Relaxed crystal structures

NbV2Se6 (P-31m), relaxed in r2SCAN+rVV10:
{"group": "P-31m", "cell": {"a": 6.014, "c": 6.135}, "sites": [["Nb", "1a", 0, 0, 0], ["V", "2c", "1/3", "2/3", 0], ["Se", "6k", 0.3403, 0, 0.2537]]}

NbP2Se6 (P1), relaxed in r2SCAN+rVV10:
{"group": "P1", "cell": {"a": 6.322, "b": 6.402, "c": 7.505, "alpha": 65.17, "beta": 65.26, "gamma": 60.45}, "sites": [["Nb", "1a", 0, 0, 0], ["P", "1a", 0.629, 0.5878, 0.1646], ["P", "1a", 0.7302, 0.6988, 0.8297], ["Se", "1a", 0.0847, 0.3825, 0.7405], ["Se", "1a", 0.2515, 0.8745, 0.2547], ["Se", "1a", 0.4155, 0.7462, 0.7474], ["Se", "1a", 0.6154, 0.2143, 0.2565], ["Se", "1a", 0.7957, 0.0427, 0.7404], ["Se", "1a", 0.9247, 0.5764, 0.2484]]}

Rb2TiNbSe4 (P3m1), relaxed in r2SCAN+rVV10:
{"group": "P3m1", "cell": {"a": 3.711, "c": 16.238}, "sites": [["Ti", "1a", 0, 0, 0], ["Se", "1c", "2/3", "1/3", 0.0914], ["Rb", "1b", "1/3", "2/3", 0.2454], ["Se", "1a", 0, 0, 0.4036], ["Nb", "1b", "1/3", "2/3", 0.5017], ["Se", "1a", 0, 0, 0.5993], ["Rb", "1c", "2/3", "1/3", 0.7541], ["Se", "1b", "1/3", "2/3", 0.9087]]}

TiNb4Se8 (P63/mmc), relaxed in r2SCAN+rVV10:
{"group": "P6_3/mmc", "cell": {"a": 6.944, "c": 12.808}, "sites": [["Ti", "2a", 0, 0, 0], ["Nb", "2b", 0, 0, 0.25], ["Nb", "6h", 0.4932, 0.9864, 0.25], ["Se", "4f", "1/3", "2/3", 0.1168], ["Se", "12k", 0.8315, 0.663, 0.1206]]}

HfTi2Nb5Se12 (P321), relaxed in r2SCAN+rVV10:
{"group": "P321", "cell": {"a": 6.06, "c": 12.956}, "sites": [["Hf", "1a", 0, 0, 0], ["Nb", "1b", 0, 0, 0.5], ["Ti", "2d", "1/3", "2/3", 0.2493], ["Nb", "2d", "1/3", "2/3", -0.0002], ["Nb", "2d", "1/3", "2/3", 0.5], ["Se", "6g", 0.333, 0.0036, 0.3719], ["Se", "6g", 0.6629, 0.9968, 0.8698]]}

Ti2Nb7WSe14S2 (P-6m2), relaxed in r2SCAN+rVV10:
{"group": "P-6m2", "cell": {"a": 6.884, "c": 12.966}, "sites": [["W", "1a", 0, 0, 0], ["Nb", "1b", 0, 0, 0.5], ["Ti", "2g", 0, 0, 0.2516], ["Nb", "3j", 0.4932, 0.5068, 0], ["Nb", "3k", 0.5102, 0.4898, 0.5], ["Se", "2h", "1/3", "2/3", 0.1331], ["Se", "6n", 0.8333, 0.1667, 0.1262], ["S", "2i", "2/3", "1/3", 0.3775], ["Se", "6n", 0.1689, 0.8311, 0.372]]}

HfTiTa4Nb4Se16 (P3m1), relaxed in optB88-vdW:
{"group": "P3m1", "cell": {"a": 6.987, "c": 13.08}, "sites": [["Ti", "1a", 0, 0, 0.0005], ["Hf", "1a", 0, 0, 0.4995], ["Nb", "1a", 0, 0, 0.2462], ["Nb", "3d", 0.4927, 0.5073, 0.2454], ["Ta", "1a", 0, 0, 0.7542], ["Ta", "3d", 0.5082, 0.4918, 0.755], ["Se", "1b", "1/3", "2/3", 0.113], ["Se", "1b", "1/3", "2/3", 0.3782], ["Se", "3d", 0.8314, 0.1686, 0.1179], ["Se", "3d", 0.8293, 0.1707, 0.3744], ["Se", "1c", "2/3", "1/3", 0.8879], ["Se", "1c", "2/3", "1/3", 0.6215], ["Se", "3d", 0.1688, 0.8312, 0.8817], ["Se", "3d", 0.1707, 0.8293, 0.6266]]}
